Relaxed structures from a DFT study of these cases:
- tetrakis(dimethylamido)zirconium adsorbed on Cu2O(100) with 5.6 bridging OH per nm² (a model of copper's native oxide)
- the reaction O-H* + Zr(NMe2)4 → O-Zr(NMe2)3* + HNMe2 (Zr(NMe2)4 = tetrakis(dimethylamido)zirconium) on Cu2O(100) with 5.6 bridging OH per nm² (a model of copper's native oxide)
- the reaction Zr(NMe2)4 → Zr(NMe2)3* + NMe2* (with further changes of bonds; Zr(NMe2)4 = tetrakis(dimethylamido)zirconium) on Cu2O(100) with 5.6 bridging OH per nm² (a model of copper's native oxide)

They can include metastable forms and reference structures, such as a clean host or a free molecule. Learned potentials proposed many of the starting structures, and made any amorphous part.

A slab (C8Cu64H40N4O40Zr), relaxed in r2SCAN+rVV10 with the first 56 atoms held:
157
Lattice="11.9648 0 0 0 11.9648 0 0 0 32.5" pbc="T T F"
H 2.984 0.804 6.008
H 8.967 0.816 6.012
H 5.975 3.802 6.002
H 11.955 3.81 6.005
H 2.991 6.791 6.003
H 8.97 6.787 6
H -0.001 9.783 6.015
H 5.982 9.79 6.003
O 5.976 2.989 6.521
O 11.957 2.994 6.521
O 2.989 5.976 6.522
O 8.971 5.975 6.521
O 5.98 8.975 6.521
O 11.962 8.967 6.53
O 2.984 11.954 6.526
O 8.966 11.963 6.525
Cu 1.565 0.014 7.71
Cu 4.402 0.014 7.711
Cu 7.549 0.019 7.712
Cu 10.384 0.017 7.71
Cu 1.411 3.013 7.706
Cu 4.558 3.011 7.706
Cu 7.394 3.013 7.707
Cu 10.54 3.014 7.707
Cu 1.57 6.001 7.706
Cu 4.406 5.999 7.708
Cu 7.552 5.999 7.706
Cu 10.388 6.001 7.708
Cu 1.416 8.988 7.714
Cu 4.563 8.997 7.706
Cu 7.397 8.995 7.708
Cu 10.542 8.988 7.713
O 5.975 0.001 8.656
O 2.984 2.988 8.651
O 8.967 2.99 8.653
O 5.98 5.982 8.652
O 11.962 5.983 8.652
O 2.992 8.972 8.655
O 8.968 8.971 8.656
O 11.957 11.963 8.655
Cu 2.983 1.487 9.714
Cu 5.978 1.505 9.71
Cu 8.969 1.488 9.714
Cu 11.958 1.503 9.708
Cu 2.985 4.491 9.708
Cu 5.98 4.481 9.716
Cu 8.97 4.493 9.71
Cu 11.96 4.482 9.714
Cu 2.989 7.469 9.715
Cu 5.978 7.486 9.708
Cu 8.969 7.469 9.718
Cu 11.961 7.485 9.71
Cu 2.986 10.476 9.71
Cu 5.977 10.464 9.718
Cu 8.969 10.476 9.71
Cu 11.958 10.46 9.715
O 2.952 0.004 10.789
O 5.99 2.99 10.789
O 11.963 2.982 10.783
O 2.828 5.979 10.796
O 8.852 5.974 10.793
O 0.117 8.967 10.788
O 6.129 8.975 10.777
O 9.027 11.963 10.791
Cu 1.709 8.979 11.731
Cu 4.491 0.037 11.801
Cu 4.487 3.102 11.847
Cu 1.301 5.952 11.845
Cu 4.333 6.012 11.841
Cu 7.32 6 11.838
Cu 10.578 8.922 11.837
Cu 4.645 8.974 11.85
Cu 7.524 0.03 11.851
Cu 1.492 3.036 11.854
Cu 7.485 2.966 11.863
Cu 10.476 2.962 11.861
Cu 10.324 5.94 11.893
Cu 7.633 8.94 11.85
Cu 1.48 11.892 11.9
Cu 10.509 11.851 11.885
O 5.992 0.07 12.869
O 8.988 2.954 12.933
O 2.989 3.199 12.91
O 5.811 6.079 12.916
O 9.125 8.851 12.947
O 3.15 8.959 12.888
O 11.802 5.904 12.971
O 0.008 11.732 13.007
Cu 3.121 10.651 13.702
Cu 3.05 1.59 13.786
Cu 5.931 1.641 13.823
Cu 11.905 4.241 13.819
Cu 5.857 4.484 13.837
Cu 2.58 4.744 13.846
Cu 8.766 7.238 13.807
Cu 6.107 7.658 13.845
Cu 0.365 10.077 13.757
Cu 6.237 10.484 13.821
Cu 9.096 10.479 13.814
Cu 0.032 1.384 13.87
Cu 9.053 1.367 13.854
Cu 8.652 4.51 13.851
H 1.161 7.918 13.884
Cu 11.172 6.519 14.629
Cu 3.631 8.388 14.606
O 0.798 8.461 14.604
O 3.119 0.121 14.898
O -0.001 2.819 15.028
O 5.808 3.05 15.015
O 8.172 5.892 14.991
O 6.49 9.083 14.997
O 9.092 11.892 15.016
O 2.175 5.983 15.176
H 7.419 9.06 15.268
H 3.957 0.127 15.379
H 0.845 2.841 15.493
H 9.929 11.915 15.497
H 6.594 3.081 15.574
H 8.78 5.876 15.743
H 10.588 9.084 15.83
H 2.684 5.591 15.902
H 1.315 10.727 16.009
H 4.484 6.128 16.246
H 9.162 8.151 16.324
N 11.013 7.095 16.422
Zr 1.402 7.619 16.548
N 3.696 8.098 16.471
C 10.231 8.33 16.536
H 5.679 7.35 16.646
C 4.647 7.034 16.835
H 3.468 10.154 16.921
H 0.971 4.427 16.982
H 5.145 9.574 16.965
C 0.932 10.699 17.033
H 11.873 11.116 17.029
H 10.88 5.138 17.218
C 4.106 9.315 17.195
H 9.401 6.096 17.414
C 10.503 6.141 17.41
H 10.293 8.749 17.548
N 0.949 9.361 17.573
H 1.553 11.393 17.622
C 1.42 4.707 17.937
H 4.561 6.78 17.898
N 1.665 6.129 17.98
H 2.353 4.133 18.063
H 4.021 9.166 18.281
H 10.792 6.43 18.43
H 0.736 4.38 18.734
C 0.509 9.37 18.954
H 11.523 9.914 19.064
C 2.257 6.51 19.248
H 2.564 7.561 19.243
H 0.349 8.356 19.329
H 3.15 5.91 19.471
H 1.238 9.866 19.614
H 1.557 6.372 20.087

A slab (C8Cu64H40N4O40Zr), relaxed in r2SCAN+rVV10 with the first 56 atoms held:
157
Lattice="11.9648 0 0 0 11.9648 0 0 0 32.5" pbc="T T F"
H 2.984 0.804 6.008
H 8.967 0.816 6.012
H 5.975 3.802 6.002
H 11.955 3.81 6.005
H 2.991 6.791 6.003
H 8.97 6.787 6
H -0.001 9.783 6.015
H 5.982 9.79 6.003
O 5.976 2.989 6.521
O 11.957 2.994 6.521
O 2.989 5.976 6.522
O 8.971 5.975 6.521
O 5.98 8.975 6.521
O 11.962 8.967 6.53
O 2.984 11.954 6.526
O 8.966 11.963 6.525
Cu 1.565 0.014 7.71
Cu 4.402 0.014 7.711
Cu 7.549 0.019 7.712
Cu 10.384 0.017 7.71
Cu 1.411 3.013 7.706
Cu 4.558 3.011 7.706
Cu 7.394 3.013 7.707
Cu 10.54 3.014 7.707
Cu 1.57 6.001 7.706
Cu 4.406 5.999 7.708
Cu 7.552 5.999 7.706
Cu 10.388 6.001 7.708
Cu 1.416 8.988 7.714
Cu 4.563 8.997 7.706
Cu 7.397 8.995 7.708
Cu 10.542 8.988 7.713
O 5.975 0.001 8.656
O 2.984 2.988 8.651
O 8.967 2.99 8.653
O 5.98 5.982 8.652
O 11.962 5.983 8.652
O 2.992 8.972 8.655
O 8.968 8.971 8.656
O 11.957 11.963 8.655
Cu 2.983 1.487 9.714
Cu 5.978 1.505 9.71
Cu 8.969 1.488 9.714
Cu 11.958 1.503 9.708
Cu 2.985 4.491 9.708
Cu 5.98 4.481 9.716
Cu 8.97 4.493 9.71
Cu 11.96 4.482 9.714
Cu 2.989 7.469 9.715
Cu 5.978 7.486 9.708
Cu 8.969 7.469 9.718
Cu 11.961 7.485 9.71
Cu 2.986 10.476 9.71
Cu 5.977 10.464 9.718
Cu 8.969 10.476 9.71
Cu 11.958 10.46 9.715
O 0.057 2.994 10.786
O 6.023 2.992 10.787
O 3.027 5.977 10.785
O 8.92 5.977 10.791
O 0.022 8.975 10.8
O 5.904 8.97 10.798
O 2.961 11.953 10.781
O 8.961 11.961 10.789
Cu 1.464 0.002 11.849
Cu 1.587 2.983 11.825
Cu 10.466 5.986 11.784
Cu 10.455 9 11.833
Cu 4.466 11.918 11.831
Cu 10.444 0.037 11.876
Cu 4.528 2.973 11.854
Cu 7.522 2.984 11.854
Cu 10.532 2.981 11.864
Cu 4.453 5.946 11.94
Cu 1.549 6.006 11.868
Cu 7.448 5.985 11.898
Cu 4.442 8.829 11.918
Cu 1.501 8.867 11.904
Cu 7.407 8.952 11.859
Cu 7.459 11.937 11.852
O 11.963 6.094 12.847
O 11.946 0.094 12.93
O 9.025 2.946 12.912
O 3.056 2.968 12.922
O 8.933 8.959 12.885
O 5.952 11.906 12.906
O 5.962 6.005 12.984
O 2.964 8.594 13.003
Cu 2.857 4.871 13.624
Cu 3.024 1.312 13.725
Cu 0.22 4.505 13.753
Cu 9.187 4.522 13.83
Cu 9.17 7.396 13.821
Cu 11.889 7.679 13.797
Cu 2.979 10.258 13.801
Cu 8.924 1.378 13.866
Cu 6.036 1.5 13.883
Cu 0.231 1.66 13.864
Cu 6.087 4.393 13.858
Cu 5.908 7.569 13.939
Cu 5.916 10.357 13.884
Cu 8.888 10.515 13.862
Cu 11.925 10.487 13.858
Cu 2.785 7.286 14.357
O 2.964 11.787 14.841
O 6.237 2.948 14.954
O 0.441 3.124 14.969
O 9.407 5.964 14.969
O 11.873 9.07 15.036
O 5.853 8.989 15.13
O 8.903 11.922 15.057
H 3.746 3.35 15.184
H 1.37 3.196 15.251
H 10.321 5.947 15.284
H 3.731 11.792 15.427
H 8.068 0.007 15.541
O 3.227 4.121 15.46
H 11.024 9.101 15.497
H 6.673 8.986 15.641
H 5.754 3.039 15.905
H 7.056 5.208 16.04
H 1.005 5.318 16.079
H 7.328 6.948 16.121
H 0.449 7.005 16.138
N 2.571 6.745 16.189
C 1.205 6.3 16.512
H 3.454 1.932 16.631
H 2.027 8.781 16.575
C 7.037 6.068 16.715
H 3.773 8.433 16.656
C 2.779 8.04 16.879
H 4.937 1.055 17.05
Zr 4.023 5.141 17.111
N 5.073 3.162 17.244
C 4.308 1.924 17.314
N 5.743 6.228 17.329
H 7.828 5.92 17.465
H 1.079 6.236 17.6
H 6.004 8.272 17.81
H 1.725 3.625 17.874
H 2.679 7.912 17.97
H 6.771 2.2 18.071
C 6.137 3.084 18.241
H 6.777 3.964 18.198
H 3.919 1.738 18.326
C 5.752 7.313 18.289
H 4.772 7.446 18.755
C 1.904 4.024 18.878
N 3.029 4.943 18.888
H 6.483 7.135 19.091
H 0.973 4.512 19.202
H 5.734 3.003 19.263
H 2.079 3.169 19.546
C 3.294 5.436 20.221
H 4.203 6.038 20.246
H 2.466 6.055 20.599
H 3.428 4.607 20.931

A slab (C8Cu64H40N4O40Zr), relaxed in r2SCAN+rVV10 with the first 56 atoms held:
157
Lattice="11.9648 0 0 0 11.9648 0 0 0 32.5" pbc="T T F"
H 2.984 0.804 6.008
H 8.967 0.816 6.012
H 5.975 3.802 6.002
H 11.955 3.81 6.005
H 2.991 6.791 6.003
H 8.97 6.787 6
H -0.001 9.783 6.015
H 5.982 9.79 6.003
O 5.976 2.989 6.521
O 11.957 2.994 6.521
O 2.989 5.976 6.522
O 8.971 5.975 6.521
O 5.98 8.975 6.521
O 11.962 8.967 6.53
O 2.984 11.954 6.526
O 8.966 11.963 6.525
Cu 1.565 0.014 7.71
Cu 4.402 0.014 7.711
Cu 7.549 0.019 7.712
Cu 10.384 0.017 7.71
Cu 1.411 3.013 7.706
Cu 4.558 3.011 7.706
Cu 7.394 3.013 7.707
Cu 10.54 3.014 7.707
Cu 1.57 6.001 7.706
Cu 4.406 5.999 7.708
Cu 7.552 5.999 7.706
Cu 10.388 6.001 7.708
Cu 1.416 8.988 7.714
Cu 4.563 8.997 7.706
Cu 7.397 8.995 7.708
Cu 10.542 8.988 7.713
O 5.975 0.001 8.656
O 2.984 2.988 8.651
O 8.967 2.99 8.653
O 5.98 5.982 8.652
O 11.962 5.983 8.652
O 2.992 8.972 8.655
O 8.968 8.971 8.656
O 11.957 11.963 8.655
Cu 2.983 1.487 9.714
Cu 5.978 1.505 9.71
Cu 8.969 1.488 9.714
Cu 11.958 1.503 9.708
Cu 2.985 4.491 9.708
Cu 5.98 4.481 9.716
Cu 8.97 4.493 9.71
Cu 11.96 4.482 9.714
Cu 2.989 7.469 9.715
Cu 5.978 7.486 9.708
Cu 8.969 7.469 9.718
Cu 11.961 7.485 9.71
Cu 2.986 10.476 9.71
Cu 5.977 10.464 9.718
Cu 8.969 10.476 9.71
Cu 11.958 10.46 9.715
O 0.016 2.991 10.788
O 5.976 2.99 10.791
O 2.997 5.976 10.788
O 8.893 5.977 10.791
O 6.001 8.971 10.792
O 11.961 8.972 10.788
O 2.958 11.96 10.789
O 9.034 11.962 10.794
Cu 1.49 5.971 11.841
Cu 10.401 5.979 11.835
Cu 1.498 8.961 11.845
Cu 4.473 11.951 11.828
Cu 7.525 11.958 11.842
Cu 1.499 0.019 11.907
Cu 10.51 0.024 11.902
Cu 1.508 2.986 11.866
Cu 4.494 2.982 11.877
Cu 7.475 2.974 11.855
Cu 10.487 2.989 11.858
Cu 4.458 5.97 11.901
Cu 7.415 5.969 11.889
Cu 4.511 8.94 11.866
Cu 7.5 8.976 11.861
Cu 10.48 8.973 11.872
O 3.002 2.976 12.944
O 8.982 2.966 12.909
O 11.923 5.996 12.855
O 2.997 8.906 12.907
O 8.992 8.975 12.944
O 5.994 11.951 12.859
O 0.025 0.059 13.005
O 5.936 5.971 12.991
Cu 3.064 1.371 13.844
Cu 6.018 1.535 13.844
Cu 0 4.447 13.837
Cu 0.015 7.559 13.815
Cu 6.078 10.401 13.834
Cu 9.02 1.408 13.878
Cu 6.004 4.369 13.892
Cu 8.919 4.537 13.856
Cu 2.964 4.567 13.867
Cu 2.854 7.338 13.858
Cu 8.926 7.386 13.865
Cu 6.08 7.563 13.893
Cu 0.078 10.428 13.905
Cu 3.055 10.473 13.854
Cu 9.035 10.555 13.881
Cu 0.093 1.63 13.961
O 8.808 5.955 15.034
O 0.018 8.962 15.019
O 6.156 9.008 15.046
O 3.122 11.898 15.021
O 9.025 0.001 15.078
O 6.033 2.927 15.06
O 0.021 3.089 15.058
O 2.906 5.953 15.108
H 6.879 2.921 15.528
H 7.018 9.022 15.482
H 3.976 11.892 15.474
H 9.856 0.013 15.57
H 9.578 5.948 15.616
H 3.759 6.121 15.629
H 0.799 8.871 15.582
H 0.772 3.262 15.71
H 3.69 3.299 16.237
H 10.97 7.1 16.416
H 11.647 5.463 16.536
H 6.349 6.031 16.535
H 2.796 1.825 16.582
C 3 2.838 16.956
H 5.544 4.535 17.026
H 5.108 8.235 17.004
N 1.769 3.613 17.081
C 11.495 6.401 17.09
C 5.657 5.594 17.272
N 4.37 6.26 17.264
Zr 2.362 5.621 17.471
N 0.795 6.961 17.52
H 0.538 1.99 17.656
C 4.478 7.649 17.683
H 3.49 8.129 17.678
H 0.115 8.96 17.699
H 3.528 2.73 17.92
H 10.821 6.188 17.939
C 0.869 2.969 18.031
H 11.937 3.577 18.181
H 6.149 5.668 18.254
C 0.606 8.172 18.288
H 1.562 8.555 18.648
H 4.88 7.734 18.704
H 1.347 2.817 19.009
H 11.936 7.992 19.17
N 2.497 5.437 19.53
H 4.565 5.098 19.657
H 0.429 5.689 19.834
C 3.69 5.167 20.303
C 1.343 5.509 20.403
H 3.608 4.222 20.862
H 1.203 4.577 20.972
H 3.879 5.958 21.046
H 1.445 6.321 21.141

A slab (C8Cu64H40N4O40Zr), relaxed in r2SCAN+rVV10 with the first 56 atoms held:
157
Lattice="11.9648 0 0 0 11.9648 0 0 0 32.5" pbc="T T F"
H 2.984 0.804 6.008
H 8.967 0.816 6.012
H 5.975 3.802 6.002
H 11.955 3.81 6.005
H 2.991 6.791 6.003
H 8.97 6.787 6
H -0.001 9.783 6.015
H 5.982 9.79 6.003
O 5.976 2.989 6.521
O 11.957 2.994 6.521
O 2.989 5.976 6.522
O 8.971 5.975 6.521
O 5.98 8.975 6.521
O 11.962 8.967 6.53
O 2.984 11.954 6.526
O 8.966 11.963 6.525
Cu 1.565 0.014 7.71
Cu 4.402 0.014 7.711
Cu 7.549 0.019 7.712
Cu 10.384 0.017 7.71
Cu 1.411 3.013 7.706
Cu 4.558 3.011 7.706
Cu 7.394 3.013 7.707
Cu 10.54 3.014 7.707
Cu 1.57 6.001 7.706
Cu 4.406 5.999 7.708
Cu 7.552 5.999 7.706
Cu 10.388 6.001 7.708
Cu 1.416 8.988 7.714
Cu 4.563 8.997 7.706
Cu 7.397 8.995 7.708
Cu 10.542 8.988 7.713
O 5.975 0.001 8.656
O 2.984 2.988 8.651
O 8.967 2.99 8.653
O 5.98 5.982 8.652
O 11.962 5.983 8.652
O 2.992 8.972 8.655
O 8.968 8.971 8.656
O 11.957 11.963 8.655
Cu 2.983 1.487 9.714
Cu 5.978 1.505 9.71
Cu 8.969 1.488 9.714
Cu 11.958 1.503 9.708
Cu 2.985 4.491 9.708
Cu 5.98 4.481 9.716
Cu 8.97 4.493 9.71
Cu 11.96 4.482 9.714
Cu 2.989 7.469 9.715
Cu 5.978 7.486 9.708
Cu 8.969 7.469 9.718
Cu 11.961 7.485 9.71
Cu 2.986 10.476 9.71
Cu 5.977 10.464 9.718
Cu 8.969 10.476 9.71
Cu 11.958 10.46 9.715
O 2.949 0.003 10.788
O 0.037 2.985 10.787
O 5.974 2.989 10.794
O 2.998 5.979 10.787
O 8.9 5.977 10.787
O 5.979 8.97 10.789
O 11.952 8.968 10.792
O 9.045 11.963 10.795
Cu 7.491 2.964 11.838
Cu 1.489 5.993 11.837
Cu 10.407 5.961 11.83
Cu 7.53 11.944 11.836
Cu 4.474 11.959 11.812
Cu 1.525 3.04 11.871
Cu 10.506 2.967 11.852
Cu 4.498 3.061 11.891
Cu 4.463 6.004 11.896
Cu 7.42 5.987 11.879
Cu 1.482 8.972 11.865
Cu 4.487 8.978 11.864
Cu 7.469 8.97 11.866
Cu 10.465 8.95 11.874
Cu 1.494 11.911 11.911
Cu 10.519 11.903 11.907
O 5.994 11.93 12.846
O 8.998 2.954 12.901
O 11.924 5.939 12.853
O 2.987 9.017 12.918
O 8.964 8.965 12.936
O 3.004 3.162 12.964
O 5.946 5.987 12.98
O 0.03 11.828 13.018
Cu 6.05 1.53 13.8
Cu 0.007 4.368 13.799
Cu 6.097 4.359 13.821
Cu 8.926 4.532 13.843
Cu 11.883 7.485 13.84
Cu 6.003 10.388 13.849
Cu 3.086 10.636 13.799
Cu 9.039 1.386 13.858
Cu 0.08 1.476 13.887
Cu 3.1 1.569 13.864
Cu 2.92 4.729 13.943
Cu 2.96 7.44 13.872
Cu 8.907 7.38 13.864
Cu 5.995 7.589 13.887
Cu 9.006 10.535 13.886
Cu 0.036 10.26 13.991
O 3.178 0.108 14.983
O 6.164 2.926 15.015
O 0.03 2.95 14.992
O 8.803 5.946 15.035
O 2.927 6.123 15.125
O 11.863 8.812 15.106
O 6.012 9.008 15.086
O 9.021 11.955 15.073
H 4.039 0.085 15.42
H 7.054 2.887 15.39
H 0.832 3.041 15.523
H 6.863 9.021 15.544
H 9.588 5.955 15.596
H 9.858 11.94 15.554
H 0.65 8.572 15.73
H 3.434 8.932 15.892
H 4.371 4.268 15.958
H 5.516 6.34 16.327
H 2.195 10.119 16.342
H 11.581 6.315 16.424
H 10.946 4.65 16.458
H 6.51 4.912 16.654
C 2.729 9.218 16.682
N 4.41 4.639 16.91
C 11.476 5.415 17.046
C 5.625 5.468 16.981
N 1.812 8.13 16.978
Zr 2.484 6.091 17.121
N 0.813 4.932 17.466
H 3.685 2.801 17.623
H 3.323 9.515 17.56
H 0.205 2.92 17.719
H 5.447 2.96 17.699
C 4.501 3.496 17.826
H 10.844 5.678 17.91
H 0.336 9.33 17.912
H 5.767 5.8 18.007
C 1 8.483 18.14
C 0.699 3.734 18.27
H 0.36 7.647 18.44
H 4.754 7.925 18.393
H 1.683 3.377 18.585
H 4.423 3.856 18.853
N 3.33 6.5 19.003
H 1.617 8.758 19.007
H 0.107 3.911 19.181
C 4.35 7.475 19.304
H 5.198 7.036 19.86
H 3.961 8.294 19.93
H 2.009 5.212 20.02
C 2.811 5.924 20.224
H 3.59 5.393 20.799
H 2.399 6.696 20.894

A slab (C8Cu64H40N4O40Zr), relaxed in r2SCAN+rVV10 with the first 56 atoms held:
157
Lattice="11.9648 0 0 0 11.9648 0 0 0 32.5" pbc="T T F"
H 2.984 0.804 6.008
H 8.967 0.816 6.012
H 5.975 3.802 6.002
H 11.955 3.81 6.005
H 2.991 6.791 6.003
H 8.97 6.787 6
H -0.001 9.783 6.015
H 5.982 9.79 6.003
O 5.976 2.989 6.521
O 11.957 2.994 6.521
O 2.989 5.976 6.522
O 8.971 5.975 6.521
O 5.98 8.975 6.521
O 11.962 8.967 6.53
O 2.984 11.954 6.526
O 8.966 11.963 6.525
Cu 1.565 0.014 7.71
Cu 4.402 0.014 7.711
Cu 7.549 0.019 7.712
Cu 10.384 0.017 7.71
Cu 1.411 3.013 7.706
Cu 4.558 3.011 7.706
Cu 7.394 3.013 7.707
Cu 10.54 3.014 7.707
Cu 1.57 6.001 7.706
Cu 4.406 5.999 7.708
Cu 7.552 5.999 7.706
Cu 10.388 6.001 7.708
Cu 1.416 8.988 7.714
Cu 4.563 8.997 7.706
Cu 7.397 8.995 7.708
Cu 10.542 8.988 7.713
O 5.975 0.001 8.656
O 2.984 2.988 8.651
O 8.967 2.99 8.653
O 5.98 5.982 8.652
O 11.962 5.983 8.652
O 2.992 8.972 8.655
O 8.968 8.971 8.656
O 11.957 11.963 8.655
Cu 2.983 1.487 9.714
Cu 5.978 1.505 9.71
Cu 8.969 1.488 9.714
Cu 11.958 1.503 9.708
Cu 2.985 4.491 9.708
Cu 5.98 4.481 9.716
Cu 8.97 4.493 9.71
Cu 11.96 4.482 9.714
Cu 2.989 7.469 9.715
Cu 5.978 7.486 9.708
Cu 8.969 7.469 9.718
Cu 11.961 7.485 9.71
Cu 2.986 10.476 9.71
Cu 5.977 10.464 9.718
Cu 8.969 10.476 9.71
Cu 11.958 10.46 9.715
O 5.997 2.991 10.791
O 11.959 2.99 10.787
O 2.913 5.977 10.787
O 8.978 5.977 10.792
O 0.018 8.97 10.794
O 5.979 8.973 10.786
O 3.046 11.961 10.795
O 8.945 11.96 10.789
Cu 4.419 5.978 11.834
Cu 7.47 5.97 11.844
Cu 7.48 8.962 11.844
Cu 10.458 11.948 11.832
Cu 1.539 11.955 11.846
Cu 4.524 0.027 11.9
Cu 7.483 0.021 11.905
Cu 1.492 2.973 11.854
Cu 4.502 2.988 11.858
Cu 7.49 2.984 11.867
Cu 10.478 2.978 11.874
Cu 1.435 5.968 11.887
Cu 10.441 5.97 11.902
Cu 10.493 8.939 11.87
Cu 1.518 8.974 11.862
Cu 4.498 8.974 11.87
O 2.997 2.965 12.91
O 8.986 2.97 12.941
O 5.939 5.997 12.858
O 8.978 8.908 12.909
O 3.011 8.974 12.943
O 0.011 11.945 12.868
O 6.007 0.065 12.999
O 11.921 5.969 12.988
Cu 9.044 1.367 13.847
Cu 0.034 1.533 13.847
Cu 5.983 4.449 13.838
Cu 6 7.562 13.814
Cu 0.097 10.394 13.841
Cu 3.035 1.406 13.878
Cu 0.02 4.368 13.891
Cu 2.937 4.536 13.855
Cu 8.953 4.563 13.86
Cu 8.84 7.337 13.857
Cu 2.946 7.384 13.864
Cu 0.098 7.559 13.895
Cu 6.061 10.435 13.901
Cu 9.036 10.474 13.858
Cu 3.053 10.553 13.881
Cu 6.08 1.633 13.961
O 2.83 5.955 15.034
O 6.005 8.969 15.014
O 9.101 11.897 15.027
O 3.044 0 15.077
O 0.046 2.928 15.06
O 6.009 3.091 15.059
O 8.9 5.949 15.104
O 0.176 9.001 15.052
H 0.891 2.923 15.529
H 1.041 9.012 15.485
H 9.955 11.89 15.48
H 3.876 0.013 15.568
H 3.601 5.947 15.614
H 9.755 6.113 15.61
H 6.786 8.88 15.575
H 6.76 3.27 15.711
H 9.677 3.318 16.232
H 4.988 7.104 16.412
H 5.667 5.469 16.549
H 8.783 1.842 16.567
H 0.368 6.029 16.558
C 8.986 2.852 16.947
H 11.09 8.241 17.016
N 7.756 3.626 17.078
H 11.523 4.536 17.051
C 5.517 6.414 17.092
C 11.64 5.594 17.297
N 10.356 6.265 17.291
Zr 8.349 5.637 17.475
N 6.784 6.983 17.508
H 6.532 1.997 17.651
C 10.468 7.655 17.705
H 9.48 8.133 17.712
H 6.079 8.973 17.677
H 9.514 2.737 17.911
H 4.849 6.212 17.947
C 6.859 2.977 18.028
H 5.961 3.581 18.181
H 0.17 5.667 18.278
C 6.592 8.198 18.266
H 7.549 8.601 18.602
H 10.882 7.743 18.721
H 7.339 2.824 19.005
H 5.977 8.021 19.162
N 8.457 5.445 19.536
H 10.523 5.107 19.691
H 6.386 5.706 19.811
C 9.636 5.16 20.323
C 7.291 5.512 20.393
H 9.547 4.202 20.859
H 7.135 4.574 20.947
H 9.811 5.934 21.088
H 7.386 6.314 21.142

A slab (C8Cu64H40N4O40Zr), relaxed in r2SCAN+rVV10 with the first 56 atoms held:
157
Lattice="11.9648 0 0 0 11.9648 0 0 0 32.5" pbc="T T F"
H 2.984 0.804 6.008
H 8.967 0.816 6.012
H 5.975 3.802 6.002
H 11.955 3.81 6.005
H 2.991 6.791 6.003
H 8.97 6.787 6
H -0.001 9.783 6.015
H 5.982 9.79 6.003
O 5.976 2.989 6.521
O 11.957 2.994 6.521
O 2.989 5.976 6.522
O 8.971 5.975 6.521
O 5.98 8.975 6.521
O 11.962 8.967 6.53
O 2.984 11.954 6.526
O 8.966 11.963 6.525
Cu 1.565 0.014 7.71
Cu 4.402 0.014 7.711
Cu 7.549 0.019 7.712
Cu 10.384 0.017 7.71
Cu 1.411 3.013 7.706
Cu 4.558 3.011 7.706
Cu 7.394 3.013 7.707
Cu 10.54 3.014 7.707
Cu 1.57 6.001 7.706
Cu 4.406 5.999 7.708
Cu 7.552 5.999 7.706
Cu 10.388 6.001 7.708
Cu 1.416 8.988 7.714
Cu 4.563 8.997 7.706
Cu 7.397 8.995 7.708
Cu 10.542 8.988 7.713
O 5.975 0.001 8.656
O 2.984 2.988 8.651
O 8.967 2.99 8.653
O 5.98 5.982 8.652
O 11.962 5.983 8.652
O 2.992 8.972 8.655
O 8.968 8.971 8.656
O 11.957 11.963 8.655
Cu 2.983 1.487 9.714
Cu 5.978 1.505 9.71
Cu 8.969 1.488 9.714
Cu 11.958 1.503 9.708
Cu 2.985 4.491 9.708
Cu 5.98 4.481 9.716
Cu 8.97 4.493 9.71
Cu 11.96 4.482 9.714
Cu 2.989 7.469 9.715
Cu 5.978 7.486 9.708
Cu 8.969 7.469 9.718
Cu 11.961 7.485 9.71
Cu 2.986 10.476 9.71
Cu 5.977 10.464 9.718
Cu 8.969 10.476 9.71
Cu 11.958 10.46 9.715
O 2.937 0.003 10.789
O 5.992 2.99 10.789
O 11.95 2.982 10.782
O 2.817 5.979 10.791
O 8.859 5.974 10.793
O 0.127 8.967 10.788
O 6.123 8.975 10.779
O 9.026 11.963 10.794
Cu 1.719 8.975 11.739
Cu 4.473 0.045 11.803
Cu 7.51 0.034 11.838
Cu 4.482 3.094 11.838
Cu 1.289 5.957 11.839
Cu 4.326 6.009 11.829
Cu 7.323 6.003 11.83
Cu 7.633 8.945 11.845
Cu 10.581 8.931 11.831
Cu 1.473 3.03 11.859
Cu 7.483 2.97 11.871
Cu 10.462 2.959 11.858
Cu 10.329 5.955 11.895
Cu 4.641 8.973 11.855
Cu 10.494 11.84 11.907
Cu 1.467 11.89 11.907
O 5.976 0.078 12.859
O 8.984 2.957 12.948
O 2.98 3.187 12.896
O 5.807 6.082 12.896
O 3.154 8.945 12.909
O 9.126 8.865 12.937
O 11.802 5.927 12.98
O 11.963 11.721 13.02
Cu 0.367 10.056 13.742
Cu 3.129 10.633 13.723
Cu 3.051 1.587 13.785
Cu 5.92 1.64 13.831
Cu 11.865 4.253 13.81
Cu 5.849 4.49 13.82
Cu 2.562 4.74 13.81
Cu 8.734 7.271 13.813
Cu 6.096 7.664 13.822
Cu 6.221 10.474 13.788
Cu 9.01 10.485 13.816
Cu 8.969 1.37 13.873
Cu 11.934 1.375 13.877
Cu 8.652 4.518 13.862
H 1.115 7.869 13.861
Cu 11.125 6.515 14.635
O 0.792 8.431 14.585
Cu 3.613 8.359 14.633
O 3.232 0.122 14.884
O 11.889 2.827 15.016
O 5.795 3.065 15.007
O 8.141 5.908 14.977
O 6.58 9.079 14.954
O 9.015 11.895 15.032
O 2.162 5.992 15.129
H 2.515 0.107 15.528
H 11.045 2.807 15.486
H 8.191 11.847 15.533
H 6.58 3.113 15.566
H 8.724 5.922 15.747
H 5.934 9.119 15.672
H 10.575 9.107 15.774
H 2.603 5.546 15.868
H 1.187 10.642 15.926
H 4.425 6.066 16.24
H 9.128 8.212 16.258
N 10.967 7.125 16.42
Zr 1.344 7.567 16.522
N 3.681 8.044 16.5
C 10.192 8.374 16.488
H 5.644 7.224 16.729
H 0.97 4.327 16.827
C 4.589 6.945 16.865
H 3.531 10.109 16.953
C 0.906 10.664 16.987
H 11.864 11.107 17.045
H 10.852 5.207 17.302
C 4.053 9.219 17.299
H 5.135 9.431 17.259
H 9.344 6.14 17.411
C 10.445 6.208 17.433
H 10.252 8.815 17.491
N 0.938 9.334 17.539
H 1.593 11.352 17.512
C 1.37 4.603 17.805
N 1.591 6.029 17.902
H 4.458 6.659 17.916
H 2.308 4.043 17.955
H 10.699 6.548 18.448
H 3.818 9.07 18.362
H 0.665 4.245 18.571
C 0.528 9.356 18.929
H 11.552 9.912 19.056
C 2.127 6.376 19.203
H 2.437 7.425 19.242
H 0.361 8.347 19.312
H 3.01 5.768 19.448
H 1.278 9.842 19.574
H 1.392 6.217 20.009
